Relaxed structures from a DFT study of N on O's site in amorphous In-Ga-Zn oxide (In:Ga:Zn = 1:2:1)

They can include metastable forms and reference structures, such as a clean host or a free molecule. Learned potentials proposed many of the starting structures, and made any amorphous part.

A periodic cell (Ga36In18NO98Zn18, charge +1), relaxed in r2SCAN:
171
Lattice="12.8074 0 0 0 12.8074 0 0 0 12.8074" pbc="T T T"
O 4.089 8.444 0.119
O 11.654 10.258 0.091
O 10.272 0.039 0.192
O 2.74 12.011 0.243
O 8.653 2.503 0.343
Ga 1.219 5.78 0.304
Zn 5.868 9.4 0.475
In 4.708 6.054 0.612
Ga 8.531 12.13 0.554
O 6.871 6.587 0.725
O 5.644 11.36 0.702
Ga 10.988 5.769 0.765
O 8.731 10.276 0.755
O 0.415 12.732 0.844
O 2.554 1.978 0.851
O 10.946 7.622 1.026
O 1.234 9.333 1.139
O 5.646 1.491 1.155
Zn 11.749 1.115 1.418
O 2.66 6.255 1.36
O 12.661 5.41 1.498
In 4.238 2.939 1.645
O 9.58 5.061 1.745
Ga 2.082 0.452 1.787
Ga 9.226 3.232 1.931
In 12.552 10.804 1.95
O 5.259 4.677 2.095
Zn 8.092 6.331 2.131
O 6.522 9.025 2.24
O 7.933 12.762 2.15
In 2.502 8.044 2.446
Ga 8.248 9.529 2.388
O 10.764 2.386 2.539
In 5.794 12.523 2.543
O 3.562 12.628 2.753
Ga 10.827 7.822 2.866
O 11.353 12.392 2.871
O 8.985 7.912 3.006
O 0.935 1.159 3.179
O 7.998 2.975 3.257
Zn 0.369 5.637 3.339
O 11.468 9.479 3.305
Zn 9.476 12.635 3.32
O 3.358 9.696 3.359
O 4.485 7.124 3.517
O 3.339 2.791 3.564
O 1.016 11.357 3.555
Ga 5.489 5.49 3.682
O 8.903 10.655 3.757
O 7.323 5.754 3.901
In 5.261 9.056 3.943
Ga 2.821 11.378 3.924
O 0.216 3.86 4.035
Ga 1.579 2.651 4.05
O 11.637 6.675 4.084
O 5.863 1.063 4.229
Ga 11.427 2.915 4.165
O 1.654 6.883 4.233
O 6.06 11.01 4.152
Ga 12.66 12.69 4.256
Ga 7.515 1.726 4.563
Zn 8.308 4.251 4.713
Ga 10.537 10.148 4.764
O 8.985 0.704 4.985
O 10.24 4.109 4.987
Zn 3.354 6.36 5.07
O 11.948 1.432 5.185
In 4.101 1.661 5.196
O 4.611 4.875 5.154
Zn 7.867 7.038 5.244
Ga 7.64 10.405 5.192
O 6.824 8.639 5.381
O 3.573 12.319 5.413
Ga 10.897 5.714 5.527
O 11.489 11.543 5.512
O 1.931 2.224 5.826
O 7.233 3.072 5.912
O 1.446 9.466 5.935
In 0.478 7.554 5.96
Zn 5.187 11.449 6.045
O 9.582 6.859 6.089
O 9.223 9.749 6.053
O 11.678 8.924 6.225
O 0.975 12.21 6.22
O 4.474 9.596 6.327
In 10.486 0.603 6.545
O 7.031 11.512 6.517
O 12.372 5.684 6.611
Ga 0.035 10.582 6.581
Ga 0.801 1.16 6.84
O 6.878 6.07 6.834
O 3.799 7.148 6.82
In 5.638 4.324 6.92
Ga 10.031 8.402 6.975
O 4.546 2.511 7.05
Ga 2.848 8.955 7.098
In 5.8 8.017 7.25
Zn 2.743 12.098 7.191
O 9.65 2.23 7.683
Zn 7.712 2.4 7.688
O 12.155 1.114 7.892
Zn 2.85 3.035 7.871
O 1.587 7.621 7.901
O 1.872 4.698 8.004
Ga 7.852 11.922 8.043
O 9.666 12.108 7.993
O 2.205 1.034 8.158
O 4.631 12.191 8.198
Ga 0.083 4.952 8.294
Ga 3.051 6.168 8.306
O 2.576 10.418 8.339
Ga 7.872 5.938 8.505
O 12.6 10.438 8.498
O 4.609 5.145 8.589
O 9.71 5.539 8.605
O 7.2 4.042 8.716
O 7.4 7.785 8.664
O 7.481 0.806 8.83
Zn 10.264 3.682 8.757
O 9.977 8.624 8.77
O 4.764 8.835 8.949
Ga 4.455 10.618 9.125
Zn 9.525 0.915 9.238
O 12.348 6.239 9.424
In 3.787 0.846 9.518
O 12.149 3.557 9.474
Ga 11.164 9.836 9.524
O 7.045 10.967 9.452
Zn 12.549 1.378 9.73
Ga 1.255 10.73 9.709
O 3.482 2.868 9.952
O 2.935 6.758 10.091
In 0.992 7.52 10.057
In 8.054 9.257 10.053
In 10.449 6.763 10.221
Zn 6.718 12.699 10.408
O 9.364 2.852 10.453
Ga 7.873 3.875 10.504
In 4.871 4.344 10.543
O 2.702 11.879 10.475
O 10.844 0.683 10.601
O 7.977 5.71 10.573
O 11.819 8.545 10.71
O 9.974 10.671 10.672
In 4.477 7.997 10.835
N 3.831 10.911 10.923
O 0.07 11.719 10.896
O 1.219 1.381 10.996
O 1.485 9.416 11.027
O 5.067 0.632 11.171
O 6.478 3.175 11.436
Ga 12.08 3.972 11.364
O 5.415 6.202 11.391
O 9.041 7.908 11.436
O 6.493 8.7 11.485
Ga 11.106 11.838 11.604
In 2.365 2.91 11.797
O 1.006 4.454 11.829
O 10.925 5.364 11.783
Ga 7.279 6.936 11.789
O 7.733 0.303 11.993
Ga 10.004 1.813 11.955
Ga 1.3 12.634 11.964
O 0.665 7.188 12.151
Ga 4.498 12.117 12.33
Ga 0.083 8.913 12.361
O 11.557 2.629 12.522
O 3.924 4.154 12.537
Zn 2.759 9.898 12.594
Ga 6.907 1.861 12.706
Zn 10.021 9.08 12.653

A periodic cell (Ga36In18NO98Zn18, charge +1), relaxed in HSE06:
171
Lattice="12.8074 0 0 0 12.8074 0 0 0 12.8074" pbc="T T T"
O 4.091 8.481 0.087
O 11.675 10.262 0.1
O 10.275 0.052 0.179
O 2.73 12.033 0.236
O 8.653 2.5 0.337
Ga 1.23 5.795 0.308
Zn 5.862 9.416 0.45
Ga 8.54 12.142 0.546
In 4.708 6.023 0.628
O 6.862 6.55 0.727
O 8.748 10.291 0.74
O 5.625 11.37 0.699
Ga 11.001 5.781 0.758
O 2.56 1.977 0.867
O 0.416 12.732 0.854
O 10.966 7.632 1.009
O 5.656 1.501 1.159
O 1.237 9.323 1.158
O 2.674 6.295 1.349
Zn 11.732 1.095 1.419
O 12.674 5.436 1.498
In 4.242 2.922 1.66
O 9.589 5.063 1.72
Ga 2.085 0.447 1.791
Ga 9.237 3.237 1.916
In 12.557 10.8 1.956
O 5.233 4.668 2.12
Zn 8.1 6.332 2.134
O 7.931 12.741 2.146
O 6.548 9.035 2.204
Ga 8.271 9.542 2.366
O 10.776 2.399 2.525
In 2.484 8.052 2.472
In 5.796 12.522 2.536
O 3.565 12.601 2.742
Ga 10.835 7.831 2.844
O 11.351 12.38 2.87
O 8.999 7.923 2.959
O 0.947 1.143 3.188
O 8.016 2.969 3.244
O 11.468 9.481 3.305
Zn 9.466 12.622 3.334
Zn 0.367 5.632 3.35
O 3.366 9.675 3.395
O 4.502 7.124 3.524
O 3.348 2.762 3.574
O 1.021 11.353 3.557
Ga 5.498 5.488 3.694
O 8.902 10.645 3.759
O 7.33 5.755 3.911
In 5.294 9.045 3.878
Ga 2.828 11.371 3.925
O 0.234 3.845 4.022
Ga 1.588 2.63 4.059
O 11.628 6.677 4.063
O 6.059 10.991 4.143
O 5.867 1.053 4.221
Ga 11.44 2.916 4.151
O 1.655 6.893 4.243
Ga 12.656 12.683 4.248
Ga 7.514 1.729 4.549
Zn 8.323 4.238 4.699
Ga 10.543 10.145 4.765
O 8.985 0.717 4.984
O 10.259 4.117 4.968
Zn 3.372 6.381 5.081
O 11.94 1.425 5.164
In 4.112 1.652 5.2
O 4.621 4.889 5.166
Ga 7.639 10.382 5.189
Zn 7.833 7.017 5.296
O 6.794 8.633 5.376
O 3.584 12.316 5.41
Ga 10.899 5.725 5.509
O 11.504 11.534 5.508
O 1.935 2.205 5.826
O 7.231 3.072 5.894
In 0.48 7.558 5.972
O 1.437 9.461 5.95
O 9.226 9.722 6.032
Zn 5.193 11.422 6.038
O 9.579 6.849 6.092
O 11.68 8.914 6.227
O 0.981 12.2 6.248
O 4.463 9.608 6.416
In 10.497 0.633 6.535
O 7.04 11.487 6.514
O 12.368 5.697 6.603
Ga 0.032 10.582 6.59
O 3.8 7.15 6.846
Ga 0.821 1.149 6.852
In 5.637 4.325 6.926
O 6.849 6.078 6.861
O 4.551 2.522 7.03
Ga 10.036 8.393 6.972
Ga 2.828 8.951 7.116
Zn 2.757 12.099 7.193
In 5.779 8.042 7.267
O 9.662 2.248 7.677
Zn 7.724 2.396 7.666
O 12.167 1.144 7.881
Zn 2.87 3.037 7.893
O 1.581 7.619 7.9
O 1.873 4.7 8.002
Ga 7.876 11.914 8.027
O 9.681 12.131 7.955
O 2.223 1.044 8.165
O 4.611 12.178 8.228
Ga 0.091 4.972 8.287
Ga 3.056 6.157 8.316
O 2.544 10.411 8.358
Ga 7.856 5.947 8.521
O 12.585 10.437 8.508
O 4.592 5.103 8.609
O 9.692 5.56 8.644
O 7.396 7.798 8.639
O 7.211 4.034 8.687
O 7.492 0.795 8.806
Zn 10.254 3.698 8.771
O 9.979 8.628 8.763
O 4.781 8.839 9
Ga 4.382 10.601 9.131
Zn 9.527 0.919 9.215
O 12.36 6.262 9.41
In 3.778 0.833 9.538
O 12.148 3.59 9.471
Ga 11.159 9.824 9.532
O 7.127 10.968 9.457
Zn 12.537 1.401 9.73
Ga 1.228 10.739 9.723
O 3.48 2.848 9.985
In 8.037 9.227 10.043
O 2.93 6.774 10.081
In 0.997 7.529 10.059
In 10.471 6.776 10.219
O 9.346 2.865 10.448
Zn 6.735 12.69 10.392
Ga 7.847 3.868 10.479
O 2.682 11.883 10.482
O 10.83 0.697 10.592
In 4.852 4.33 10.569
O 7.895 5.702 10.557
O 11.806 8.536 10.722
O 9.998 10.666 10.69
In 4.476 7.978 10.851
N 3.778 10.933 10.922
O 0.062 11.743 10.9
O 1.204 1.398 11.013
O 1.454 9.422 11.027
O 5.074 0.606 11.157
O 6.467 3.164 11.424
Ga 12.092 3.993 11.36
O 5.374 6.185 11.42
O 9.037 7.891 11.415
O 6.502 8.671 11.483
Ga 11.107 11.854 11.597
In 2.356 2.906 11.822
O 1.014 4.457 11.849
O 10.943 5.384 11.777
Ga 7.266 6.922 11.799
Ga 10.004 1.835 11.94
O 7.727 0.305 11.996
Ga 1.287 12.651 11.972
O 0.682 7.195 12.144
Ga 4.484 12.114 12.322
Ga 0.078 8.905 12.375
O 11.552 2.647 12.496
O 3.918 4.136 12.558
Zn 10.027 9.098 12.611
Zn 2.745 9.904 12.584
Ga 6.907 1.861 12.701

A periodic cell (Ga36In18NO98Zn18, net moment 1 μB), relaxed in r2SCAN:
171
Lattice="12.8074 0 0 0 12.8074 0 0 0 12.8074" pbc="T T T"
O 2.599 11.717 0.026
Ga 12.578 8.345 0.13
O 10.102 0.177 0.153
O 8.51 2.649 0.322
Ga 1.598 5.5 0.322
O 4.129 8.474 0.313
Zn 5.915 9.519 0.448
O 11.461 9.839 0.479
Ga 8.345 12.287 0.543
O 2.597 1.852 0.736
O 6.989 6.566 0.717
O 8.544 10.435 0.726
O 5.597 11.457 0.677
O 0.339 12.576 0.732
In 4.742 6.391 0.836
Ga 11.257 5.448 0.873
O 5.573 1.694 1.186
O 11.445 7.277 1.232
O 1.124 9.193 1.347
Zn 11.744 1.119 1.356
O 0.161 5.011 1.488
Ga 1.976 0.354 1.596
In 4.08 3.095 1.597
O 2.717 6.258 1.653
O 9.725 4.996 1.816
Ga 9.187 3.208 1.928
O 5.289 4.736 2.033
In 12.482 10.766 1.991
Zn 8.261 6.312 2.056
O 7.848 0.075 2.18
O 6.577 8.986 2.186
Ga 8.287 9.556 2.359
O 10.721 2.367 2.514
In 5.685 12.644 2.451
In 2.418 8.028 2.649
O 3.436 12.602 2.617
O 9.132 7.934 2.795
O 11.239 12.36 2.788
O 0.731 1.211 2.878
Ga 10.96 7.809 2.923
O 7.961 2.965 3.247
Zn 0.466 5.572 3.33
Zn 9.389 12.572 3.331
O 3.35 9.725 3.355
O 3.222 2.859 3.499
O 4.594 7.127 3.544
O 11.593 9.422 3.484
Ga 5.594 5.489 3.648
O 0.953 11.459 3.606
O 9.006 10.594 3.763
Ga 1.465 2.551 3.913
O 7.429 5.772 3.855
In 5.302 9.097 3.864
Ga 2.768 11.399 3.871
O 6.175 11.046 4.011
Ga 11.369 2.959 4.128
O 0.189 3.836 4.133
O 11.713 6.604 4.119
Ga 12.508 12.77 4.106
O 5.763 1.053 4.23
O 1.676 6.818 4.367
Ga 7.446 1.697 4.507
Zn 8.316 4.229 4.693
O 8.871 0.631 5.01
O 10.22 4.139 5.013
Zn 3.425 6.279 5.049
Ga 10.695 10.072 4.963
O 11.816 1.415 5.057
O 4.718 4.837 5.108
In 4.01 1.746 5.175
Zn 7.988 7.044 5.184
O 6.965 8.652 5.225
Ga 7.745 10.409 5.164
O 3.584 12.301 5.321
O 1.865 1.812 5.554
Ga 10.901 5.738 5.567
O 11.647 11.575 5.571
Zn 5.26 11.499 5.721
O 7.195 3.069 5.833
O 1.486 9.405 5.919
O 9.639 6.949 6.118
In 0.455 7.532 6.072
O 4.566 9.556 6.069
O 9.277 9.84 6.163
O 11.669 8.953 6.361
In 10.487 0.615 6.516
O 6.968 11.384 6.523
O 12.328 5.693 6.697
Ga 0.116 10.505 6.725
O 3.913 7.125 6.781
O 1.201 12.014 6.778
Ga 0.955 1.028 6.949
In 5.671 4.35 6.936
O 6.883 6.16 6.853
Ga 2.974 8.849 6.928
O 4.514 2.574 6.998
In 5.944 8.107 7.069
Zn 3.041 11.813 7.15
Ga 9.851 8.456 7.253
O 9.64 2.29 7.63
Zn 7.699 2.401 7.57
O 12.152 1.113 7.772
O 1.686 7.593 7.909
O 1.853 4.756 7.982
Ga 7.793 11.985 7.984
O 9.593 12.202 7.992
Zn 3.034 3.24 8.118
O 7.995 8.062 8.229
O 4.637 12.242 8.241
O 2.076 1.533 8.309
Ga 0.084 4.972 8.339
Ga 3.046 6.213 8.26
O 3.049 10.146 8.279
Ga 7.978 6.072 8.422
O 7.28 4.085 8.515
O 4.488 4.992 8.582
O 0.075 10.192 8.645
O 9.773 5.648 8.685
O 7.383 0.861 8.764
Zn 10.144 3.757 8.752
O 5.289 8.758 8.893
O 10.357 8.718 8.999
Ga 4.966 10.591 9.084
Zn 9.393 1.039 9.172
O 12.044 3.583 9.424
O 7 11.03 9.419
In 3.551 0.77 9.533
O 12.467 6.256 9.528
Ga 1.706 10.467 9.514
Zn 12.515 1.494 9.577
In 8.14 9.297 9.992
Ga 11.544 9.886 9.951
O 3.088 6.665 10.101
O 3.475 2.868 10.16
O 2.186 12.077 10.187
O 7.64 5.866 10.343
In 10.587 6.861 10.288
In 1.124 7.441 10.294
Zn 6.578 0.047 10.364
O 9.141 3.021 10.43
Ga 7.589 3.994 10.366
O 10.685 0.889 10.534
In 4.476 4.65 10.717
In 4.437 8.206 10.849
O 9.888 10.618 10.789
O 1.994 9.271 10.882
N 4.476 10.407 10.926
O 12.418 11.384 11.032
O 4.857 0.486 11.133
O 0.775 1.327 11.146
O 12.004 8.434 11.061
Ga 12.03 4.005 11.303
O 6.242 3.354 11.421
O 9.069 7.882 11.454
O 6.611 8.764 11.477
Ga 10.803 12.101 11.485
O 5.295 6.364 11.575
O 0.96 4.422 11.657
Ga 1.076 12.376 11.718
In 2.144 2.75 11.762
O 10.969 5.421 11.847
Ga 7.257 7 11.785
Ga 9.838 2.023 11.914
O 7.581 0.476 11.96
Ga 4.359 11.858 12.187
O 1.042 7.093 12.372
Zn 9.809 9.364 12.488
O 11.389 2.775 12.554
Ga 6.761 2.052 12.682
O 3.384 4.423 12.689
Zn 2.528 9.649 12.783

A periodic cell (Ga36In18NO98Zn18, net moment 1 μB), relaxed in HSE06:
171
Lattice="12.8074 0 0 0 12.8074 0 0 0 12.8074" pbc="T T T"
O 2.594 11.713 0.012
O 10.104 0.179 0.135
Ga 12.581 8.347 0.134
O 8.52 2.635 0.319
Ga 1.591 5.511 0.331
O 4.136 8.455 0.288
Zn 5.897 9.511 0.452
O 11.476 9.839 0.488
Ga 8.355 12.289 0.54
O 2.601 1.857 0.746
O 6.975 6.555 0.707
O 8.555 10.441 0.725
O 5.576 11.452 0.683
O 0.348 12.572 0.742
In 4.73 6.37 0.809
Ga 11.256 5.462 0.869
O 5.578 1.704 1.187
O 11.449 7.284 1.233
Zn 11.733 1.089 1.372
O 1.133 9.184 1.357
O 0.156 5.031 1.492
Ga 1.976 0.359 1.6
In 4.086 3.091 1.607
O 2.721 6.281 1.641
O 9.717 4.996 1.788
Ga 9.198 3.209 1.917
O 5.261 4.75 2.045
In 12.489 10.759 1.998
Zn 8.252 6.318 2.054
O 7.845 0.06 2.175
O 6.579 8.993 2.187
Ga 8.286 9.565 2.353
In 5.687 12.643 2.445
O 10.736 2.382 2.502
O 3.435 12.585 2.604
In 2.417 8.027 2.66
O 9.134 7.944 2.759
O 11.239 12.349 2.79
O 0.739 1.2 2.89
Ga 10.954 7.817 2.915
O 7.977 2.956 3.237
Zn 0.455 5.569 3.345
Zn 9.378 12.558 3.346
O 3.352 9.714 3.365
O 3.23 2.836 3.503
O 11.579 9.427 3.483
O 4.594 7.14 3.565
O 0.956 11.455 3.602
Ga 5.59 5.505 3.65
O 8.995 10.587 3.769
Ga 1.474 2.535 3.924
O 7.427 5.774 3.864
In 5.306 9.098 3.858
Ga 2.772 11.394 3.863
O 6.172 11.034 4.006
Ga 11.378 2.957 4.121
O 0.202 3.822 4.127
O 11.699 6.607 4.109
Ga 12.508 12.76 4.105
O 5.765 1.05 4.22
O 1.673 6.831 4.369
Ga 7.443 1.701 4.501
Zn 8.325 4.217 4.678
O 8.877 0.651 5.009
O 11.807 1.409 5.044
O 10.234 4.147 4.997
Ga 10.706 10.069 4.974
O 4.728 4.862 5.116
Zn 3.431 6.301 5.063
In 4.016 1.735 5.175
Zn 7.963 7.03 5.222
O 6.951 8.647 5.239
Ga 7.746 10.393 5.169
O 3.588 12.291 5.315
O 1.873 1.794 5.556
Ga 10.903 5.746 5.561
O 11.656 11.57 5.573
Zn 5.266 11.48 5.712
O 7.194 3.072 5.824
O 1.486 9.408 5.934
O 9.634 6.939 6.128
In 0.459 7.541 6.078
O 4.559 9.552 6.084
O 9.283 9.82 6.155
O 11.676 8.949 6.357
In 10.493 0.639 6.515
O 6.981 11.389 6.513
O 12.325 5.709 6.694
Ga 0.119 10.508 6.73
O 3.917 7.127 6.804
O 1.201 12.014 6.806
In 5.666 4.358 6.938
O 6.867 6.172 6.882
Ga 2.968 8.845 6.943
Ga 0.97 1.026 6.963
O 4.515 2.594 6.971
In 5.93 8.113 7.075
Zn 3.044 11.794 7.141
Ga 9.856 8.449 7.255
O 9.644 2.303 7.629
Zn 7.704 2.411 7.564
O 12.162 1.135 7.764
O 1.682 7.584 7.888
O 1.853 4.76 7.988
Ga 7.794 11.984 7.979
O 9.589 12.22 7.964
Zn 3.049 3.245 8.13
O 7.999 8.065 8.242
O 2.101 1.536 8.306
Ga 0.091 4.996 8.336
Ga 3.044 6.21 8.27
O 3.043 10.136 8.293
O 4.624 12.232 8.254
Ga 7.976 6.085 8.438
O 7.273 4.089 8.511
O 4.473 4.968 8.599
O 0.066 10.198 8.646
O 9.764 5.657 8.709
O 7.385 0.856 8.754
Zn 10.146 3.766 8.765
O 5.301 8.767 8.894
O 10.368 8.712 8.992
Ga 4.955 10.588 9.088
Zn 9.389 1.041 9.154
O 12.05 3.61 9.424
O 7.011 11.024 9.413
In 3.534 0.754 9.545
O 12.479 6.274 9.531
Ga 1.694 10.472 9.514
Zn 12.507 1.511 9.581
In 8.13 9.29 9.993
Ga 11.544 9.882 9.951
O 3.085 6.708 10.086
O 3.471 2.85 10.188
O 2.171 12.078 10.183
O 7.625 5.859 10.346
In 10.596 6.876 10.286
In 1.127 7.45 10.306
Zn 6.58 0.043 10.358
O 9.134 3.024 10.427
Ga 7.587 3.992 10.356
O 10.675 0.895 10.523
In 4.49 4.612 10.729
In 4.46 8.191 10.843
O 9.891 10.619 10.779
O 1.95 9.285 10.886
N 4.47 10.388 10.929
O 12.411 11.393 11.033
O 4.85 0.456 11.118
O 0.788 1.327 11.144
O 11.992 8.438 11.069
Ga 12.041 4.03 11.298
O 6.253 3.341 11.415
O 9.066 7.888 11.439
O 6.61 8.747 11.469
Ga 10.798 12.108 11.465
O 5.282 6.339 11.563
O 0.969 4.419 11.677
Ga 1.072 12.375 11.72
In 2.14 2.748 11.78
O 10.986 5.442 11.842
Ga 7.26 6.994 11.784
Ga 9.848 2.036 11.902
O 7.566 0.466 11.968
Ga 4.351 11.849 12.188
O 1.036 7.095 12.37
O 11.39 2.793 12.523
Zn 9.822 9.375 12.479
Ga 6.77 2.046 12.684
O 3.394 4.417 12.698
Zn 2.529 9.637 12.774

A periodic cell (Ga36In18NO98Zn18, charge -1), relaxed in r2SCAN:
171
Lattice="12.8074 0 0 0 12.8074 0 0 0 12.8074" pbc="T T T"
O 11.585 10.22 0.132
O 2.731 12.07 0.106
O 10.19 0.044 0.201
O 8.569 2.513 0.323
Ga 1.156 5.815 0.317
O 4.093 8.261 0.518
Zn 5.828 9.379 0.544
In 4.676 6.117 0.649
Ga 8.449 12.115 0.565
O 6.912 6.495 0.748
Ga 10.937 5.744 0.771
O 8.696 10.265 0.778
O 5.659 11.352 0.782
O 0.403 12.707 0.772
O 2.522 2.03 0.856
O 1.276 9.416 1.048
O 10.886 7.588 1.054
O 5.626 1.536 1.18
Zn 11.783 1.149 1.375
O 12.603 5.407 1.497
O 2.547 6.159 1.466
In 4.22 2.986 1.629
Ga 2.088 0.421 1.659
O 9.552 5.032 1.764
Ga 9.18 3.209 1.909
In 12.574 10.82 1.917
O 5.244 4.717 2.1
Zn 8.105 6.346 2.172
O 7.899 12.793 2.159
In 2.682 8.107 2.251
O 6.524 8.978 2.313
Ga 8.232 9.526 2.422
O 10.71 2.354 2.53
In 5.744 12.55 2.551
O 3.505 12.637 2.734
O 11.327 12.393 2.816
Ga 10.838 7.825 2.884
O 0.871 1.174 3.041
O 8.995 7.92 3.061
O 7.972 2.98 3.255
Zn 0.444 5.68 3.305
O 11.478 9.493 3.285
Zn 9.466 12.674 3.29
O 3.348 9.734 3.357
O 3.33 2.825 3.526
O 4.504 7.144 3.551
O 0.985 11.38 3.583
Ga 5.499 5.518 3.688
O 8.914 10.682 3.752
Ga 1.556 2.639 3.923
O 7.335 5.762 3.934
Ga 2.797 11.4 3.941
O 0.21 3.873 3.955
In 5.232 9.089 4.015
Ga 11.421 2.949 4.112
O 11.657 6.672 4.075
O 5.823 1.091 4.231
O 6.075 11.037 4.163
Ga 12.616 12.737 4.175
O 1.663 6.859 4.291
Ga 7.487 1.727 4.552
Zn 8.325 4.249 4.705
Ga 10.559 10.185 4.741
O 8.968 0.713 4.976
O 10.252 4.129 4.979
O 11.927 1.453 5.123
Zn 3.355 6.358 5.07
In 4.052 1.707 5.196
O 4.632 4.875 5.152
Ga 7.652 10.444 5.19
Zn 7.885 7.061 5.257
O 6.865 8.671 5.417
O 3.589 12.334 5.421
Ga 10.922 5.732 5.521
O 11.524 11.578 5.481
O 1.909 2.18 5.676
O 7.245 3.079 5.896
In 0.523 7.562 5.959
O 1.477 9.474 5.963
O 9.256 9.799 6.05
O 9.607 6.882 6.089
Zn 5.179 11.44 6.098
O 11.705 8.935 6.192
O 4.461 9.578 6.202
O 1.013 12.21 6.316
In 10.506 0.65 6.523
O 7.034 11.535 6.527
O 12.373 5.689 6.632
Ga 0.062 10.596 6.564
Ga 0.857 1.193 6.823
O 3.837 7.126 6.821
In 5.665 4.356 6.916
O 6.891 6.11 6.863
O 4.573 2.559 7.025
Ga 10.066 8.436 6.957
Ga 2.904 8.956 7.132
Zn 2.773 12.111 7.227
In 5.817 8.066 7.26
O 9.641 2.259 7.672
Zn 7.689 2.372 7.657
O 12.179 1.203 7.842
O 1.62 7.615 7.901
Zn 2.952 3.116 7.975
Ga 7.91 11.897 8.037
O 9.712 12.15 7.966
O 2.285 1.202 8.06
O 1.881 4.721 8.054
Ga 0.089 4.97 8.316
Ga 3.075 6.205 8.328
O 4.566 12.098 8.316
O 2.504 10.402 8.351
Ga 7.86 5.966 8.55
O 12.527 10.485 8.466
O 4.573 5.081 8.606
O 9.701 5.585 8.634
O 7.216 4.036 8.664
O 7.353 7.792 8.749
O 7.474 0.789 8.806
Zn 10.211 3.721 8.761
O 9.978 8.638 8.752
O 4.644 8.857 8.812
Zn 9.48 0.948 9.225
O 12.398 6.284 9.43
Ga 4.178 10.599 9.353
O 7.18 10.949 9.449
O 12.089 3.603 9.484
Ga 11.137 9.87 9.53
In 3.696 0.806 9.569
Zn 12.455 1.44 9.694
Ga 1.15 10.863 9.665
O 3.474 2.842 10.036
O 2.998 6.815 10.114
In 1.052 7.568 10.051
In 8.085 9.243 10.124
In 10.51 6.785 10.221
O 2.281 12.212 10.251
O 9.311 2.864 10.448
Zn 6.694 12.619 10.368
Ga 7.79 3.834 10.472
O 10.761 0.711 10.605
In 4.805 4.41 10.6
O 7.889 5.662 10.571
O 11.798 8.566 10.697
O 9.909 10.656 10.679
In 4.579 8.134 10.834
O 1.41 9.494 10.946
O 12.694 11.692 10.932
O 5.026 0.408 11.139
O 0.907 1.579 11.132
N 4.227 10.253 11.202
O 6.389 3.116 11.383
Ga 12.052 3.941 11.395
O 5.383 6.266 11.421
O 9.089 7.84 11.451
O 6.601 8.648 11.603
Ga 10.997 11.848 11.628
In 2.305 2.942 11.818
O 0.958 4.5 11.83
O 10.917 5.364 11.783
Ga 7.301 6.89 11.83
Ga 1.244 12.682 11.809
O 7.682 0.286 11.981
Ga 9.926 1.814 11.96
O 0.708 7.264 12.159
Ga 0.062 8.985 12.302
Ga 4.5 11.84 12.253
Zn 2.718 9.882 12.473
O 11.434 2.67 12.594
O 3.877 4.21 12.555
Ga 6.839 1.832 12.683
Zn 9.987 9.034 12.708
